Relaxed surfaces of Cu6PtO8 (Immm)

Miller indices refer to the conventional cell with roughly a = 5.7 Å, b = 5.8 Å, c = 10.3 Å. A slab's termination, or an adsorbate's site, needn't be the most stable one. Unless it was free, the lattice is the bulk crystal's, which may come from another functional.

A (011) slab (12 Cu, 16 O and 2 Pt atoms, net moment 0.3 μB), relaxed in r2SCAN with the first 15 atoms held:
30
Lattice="5.6498 0 0 2.8249 5.9347 0 0 0 23.1535" pbc="T T F"
O 5.65 5.439 9.641
O 2.825 5.53 9.668
Cu 5.65 1.446 10.295
Cu 4.237 4.413 10.295
Cu 7.062 4.413 10.295
O 5.65 3.297 10.922
O 2.825 3.388 10.948
O 5.65 1.036 12.205
O 2.825 1.011 12.297
Pt 2.825 2.892 12.842
Cu 5.65 2.892 12.842
Cu 4.237 5.859 12.842
Cu 7.062 5.859 12.842
O 2.825 4.772 13.388
O 5.65 4.748 13.48
O 5.65 4.214 7.205
O 2.825 4.291 7.161
O 2.825 1.943 7.589
Cu 4.243 3.116 7.612
Cu 7.056 3.116 7.612
Pt 2.825 0.099 7.82
Cu 5.65 0.087 7.758
O 5.65 1.917 8.265
O 2.825 2.445 14.775
O 5.65 2.576 14.88
Cu 1.407 1.398 15.4
Cu 4.243 1.398 15.4
Cu 5.65 4.444 15.353
O 2.825 0.267 15.91
O 5.65 0.451 16.006

A (011) slab (12 Cu, 16 O and 2 Pt atoms, net moment 0.3 μB), relaxed in r2SCAN with the first 15 atoms held:
30
Lattice="5.6498 0 0 2.8249 5.9347 0 0 0 23.1535" pbc="T T F"
O 2.825 4.291 5.911
O 5.65 4.214 5.955
O 2.825 1.943 6.339
Cu 4.243 3.116 6.362
Cu 7.056 3.116 6.362
Cu 5.65 0.087 6.508
Pt 2.825 0.099 6.57
O 5.65 1.917 7.015
O 5.65 5.439 8.391
O 2.825 5.53 8.418
Cu 5.65 1.446 9.045
Cu 4.237 4.413 9.045
Cu 7.062 4.413 9.045
O 5.65 3.297 9.672
O 2.825 3.388 9.698
O 2.825 1.021 11.032
O 5.65 1.06 10.965
Pt 2.825 2.894 11.607
Cu 5.65 2.884 11.593
Cu 4.233 5.864 11.554
Cu 7.067 5.864 11.554
O 5.65 4.733 12.105
O 2.825 4.78 12.108
O 2.825 2.466 13.535
O 5.65 2.59 13.613
Cu 5.65 4.462 14.02
Cu 1.405 1.406 14.13
Cu 4.244 1.406 14.13
O 2.825 0.267 14.604
O 5.65 0.445 14.712

A (011) slab with H2O added as an adsorbate (24 Cu, 2 H, 33 O and 4 Pt atoms, net moment 0.4 μB), relaxed in r2SCAN with the first 30 atoms held:
63
Lattice="2.8249 5.9347 0 -8.4747 5.9347 0 0 0 23.1535" pbc="T T F"
O -2.825 4.291 5.911
O -5.65 10.226 5.911
O -5.65 4.214 5.955
O 0 4.214 5.955
O -5.65 7.878 6.339
O 0 7.878 6.339
Cu -4.243 3.116 6.362
Cu -1.406 3.116 6.362
Cu 1.406 3.116 6.362
Cu -4.231 9.05 6.362
Cu 0 0.087 6.508
Cu -2.825 6.021 6.508
Pt -5.65 6.033 6.57
Pt 0 6.033 6.57
O 0 1.917 7.015
O -2.825 7.852 7.015
O -5.65 5.439 8.391
O 0 5.439 8.391
O -2.825 5.53 8.418
O -5.65 11.465 8.418
Cu 0 1.446 9.045
Cu -4.237 4.413 9.045
Cu -1.412 4.413 9.045
Cu 1.412 4.413 9.045
Cu -2.825 7.381 9.045
Cu -4.237 10.348 9.045
O 0 3.297 9.672
O -2.825 3.388 9.698
O -2.825 9.231 9.672
O -5.65 9.322 9.698
O 0.024 1.059 10.964
O -2.808 6.985 10.961
O 0.023 6.954 11.022
O -5.628 6.957 11.052
Cu 1.436 5.866 11.54
Pt -2.781 2.89 11.604
Cu 0.031 2.884 11.589
Cu -7.048 5.872 11.581
Cu -4.217 5.857 11.573
Cu -1.397 5.867 11.566
Pt -5.617 8.837 11.604
Cu -2.802 8.819 11.599
O -5.657 4.736 12.139
O 0.031 4.735 12.107
O -2.799 4.776 12.14
O -5.636 10.722 12.101
O -2.715 2.406 13.532
O -5.555 8.433 13.529
O 0.096 2.578 13.599
O -2.687 8.487 13.557
Cu 0.153 4.44 14.017
Cu -5.312 4.456 14.031
Cu -1.274 1.367 14.133
Cu -6.956 7.348 14.114
Cu -4.13 7.397 14.139
Cu -1.312 7.274 14.154
O 0.149 6.154 14.64
O -5.525 6.254 14.578
O 0.137 0.419 14.7
H -3.236 3.609 14.744
O -2.769 6.436 14.846
H -3.33 5.1 15.222
O -3.811 4.194 15.282

A (011) slab with H2O added as an adsorbate (24 Cu, 2 H, 33 O and 4 Pt atoms, net moment 0.2 μB), relaxed in r2SCAN with the first 30 atoms held:
63
Lattice="2.8249 5.9347 0 -8.4747 5.9347 0 0 0 23.1535" pbc="T T F"
O 0 0.451 5.898
O -2.825 6.386 5.898
O -5.65 6.201 5.993
O 0 6.201 5.993
Cu -1.407 1.398 6.503
Cu -7.068 7.333 6.503
Cu -4.232 7.333 6.503
Cu -1.418 7.333 6.503
Cu -5.65 4.444 6.551
Cu 0 4.444 6.551
O 0 2.576 7.024
O -2.825 8.511 7.024
O -2.825 2.445 7.129
O -5.65 8.38 7.129
O -5.65 4.748 8.424
O 0 4.748 8.424
O -2.825 4.772 8.516
O -5.65 10.707 8.516
Pt -2.825 2.892 9.061
Cu 0 2.892 9.061
Cu -7.062 5.859 9.061
Cu -4.237 5.859 9.061
Cu -1.412 5.859 9.061
Cu 1.412 5.859 9.061
Pt -5.65 8.827 9.061
Cu -2.825 8.827 9.061
O -5.65 6.946 9.607
O 0 6.946 9.607
O 0 1.036 9.698
O -2.825 6.97 9.698
O 0.002 3.284 11.003
O -2.836 3.363 10.955
O -2.828 9.223 11.003
O -5.639 9.303 10.951
Cu 0.008 1.459 11.625
Cu -4.239 4.418 11.596
Cu -1.421 4.404 11.591
Cu 1.421 4.41 11.584
Cu -2.832 7.395 11.625
Cu -4.237 10.357 11.59
O -2.827 5.553 12.139
O -5.646 11.49 12.128
O -5.653 5.475 12.259
O 0 5.453 12.259
O -0.001 1.801 13.631
O -2.825 7.725 13.619
O -5.665 7.807 13.651
O 0.007 7.803 13.743
Pt -5.671 5.902 14.147
Cu -2.808 5.881 14.092
Pt 0.017 5.896 14.135
Cu 2.796 5.881 14.099
Cu -4.236 2.968 14.213
Cu -1.411 2.977 14.221
Cu -7.06 8.902 14.19
Cu -4.251 8.89 14.192
O -2.824 4.14 14.691
O -5.66 10.056 14.675
O -5.664 4.032 14.778
O 0.016 4.05 14.769
O -5.649 6.195 16.27
H -5.657 5.23 16.435
H -6.51 6.523 16.56

A (011) slab with NH3 added as an adsorbate (24 Cu, 3 H, 1 N, 32 O and 4 Pt atoms, net moment 0.2 μB), relaxed in r2SCAN with the first 30 atoms held:
64
Lattice="2.8249 5.9347 0 -8.4747 5.9347 0 0 0 23.1535" pbc="T T F"
O 0 0.451 5.898
O -2.825 6.386 5.898
O -5.65 6.201 5.993
O 0 6.201 5.993
Cu -1.407 1.398 6.503
Cu -7.068 7.333 6.503
Cu -4.232 7.333 6.503
Cu -1.418 7.333 6.503
Cu -5.65 4.444 6.551
Cu 0 4.444 6.551
O 0 2.576 7.024
O -2.825 8.511 7.024
O -2.825 2.445 7.129
O -5.65 8.38 7.129
O -5.65 4.748 8.424
O 0 4.748 8.424
O -2.825 4.772 8.516
O -5.65 10.707 8.516
Pt -2.825 2.892 9.061
Cu 0 2.892 9.061
Cu -7.062 5.859 9.061
Cu -4.237 5.859 9.061
Cu -1.412 5.859 9.061
Cu 1.412 5.859 9.061
Pt -5.65 8.827 9.061
Cu -2.825 8.827 9.061
O -5.65 6.946 9.607
O 0 6.946 9.607
O 0 1.036 9.698
O -2.825 6.97 9.698
O 0.002 3.285 11.002
O -2.839 3.364 10.954
O -2.828 9.22 11.002
O -5.637 9.306 10.951
Cu 0.011 1.46 11.627
Cu -4.243 4.414 11.599
Cu -1.422 4.405 11.59
Cu 1.421 4.412 11.585
Cu -2.832 7.392 11.622
Cu -4.235 10.354 11.595
O -2.833 5.549 12.137
O -5.643 11.489 12.135
O -5.653 5.446 12.282
O -0.001 5.45 12.263
O 0.001 1.81 13.628
O -2.817 7.736 13.613
O -5.656 7.815 13.667
O 0.008 7.818 13.753
Cu -2.801 5.891 14.093
Pt 0.012 5.91 14.137
Cu 2.802 5.891 14.104
Cu -4.235 2.984 14.213
Cu -1.408 2.99 14.231
Cu 1.416 2.982 14.189
Pt -5.66 5.915 14.188
Cu -4.241 8.914 14.173
O -2.827 4.153 14.717
O -5.651 10.065 14.7
O -5.658 4.034 14.778
O 0.018 4.064 14.775
N -5.657 6.4 16.206
H -5.634 7.405 16.366
H -6.487 6.012 16.643
H -4.845 5.973 16.642

A (011) slab (24 Cu, 32 O and 4 Pt atoms, net moment 0.2 μB), relaxed in r2SCAN with the first 30 atoms held:
60
Lattice="2.8249 5.9347 0 -8.4747 5.9347 0 0 0 23.1535" pbc="T T F"
O 0 0.451 5.898
O -2.825 6.386 5.898
O -5.65 6.201 5.993
O 0 6.201 5.993
Cu -1.407 1.398 6.503
Cu -7.068 7.333 6.503
Cu -4.232 7.333 6.503
Cu -1.418 7.333 6.503
Cu -5.65 4.444 6.551
Cu 0 4.444 6.551
O 0 2.576 7.024
O -2.825 8.511 7.024
O -2.825 2.445 7.129
O -5.65 8.38 7.129
O -5.65 4.748 8.424
O 0 4.748 8.424
O -2.825 4.772 8.516
O -5.65 10.707 8.516
Pt -2.825 2.892 9.061
Cu 0 2.892 9.061
Cu -7.062 5.859 9.061
Cu -4.237 5.859 9.061
Cu -1.412 5.859 9.061
Cu 1.412 5.859 9.061
Pt -5.65 8.827 9.061
Cu -2.825 8.827 9.061
O -5.65 6.946 9.607
O 0 6.946 9.607
O 0 1.036 9.698
O -2.825 6.97 9.698
O 0 3.292 11.001
O -2.825 3.363 10.954
O -2.825 9.228 11
O -5.65 9.299 10.953
Cu 0.002 1.468 11.625
Cu -4.231 4.418 11.588
Cu -1.419 4.417 11.59
Cu 1.419 4.418 11.587
Cu -2.824 7.404 11.626
Cu -4.244 10.353 11.586
O -2.826 5.566 12.138
O -5.65 11.5 12.134
O -5.651 5.474 12.249
O 0 5.472 12.253
O 0.002 1.817 13.624
O -2.822 7.753 13.622
O -5.652 7.818 13.714
O -0.001 7.82 13.747
Pt -5.656 5.912 14.125
Cu -2.825 5.905 14.099
Pt 0.007 5.913 14.127
Cu -5.65 11.836 14.101
Cu -4.239 2.991 14.215
Cu -1.41 2.99 14.211
Cu 1.413 2.983 14.202
Cu -4.238 8.92 14.208
O -5.656 10.08 14.649
O -2.825 4.155 14.66
O -5.653 4.074 14.76
O 0.009 4.071 14.753
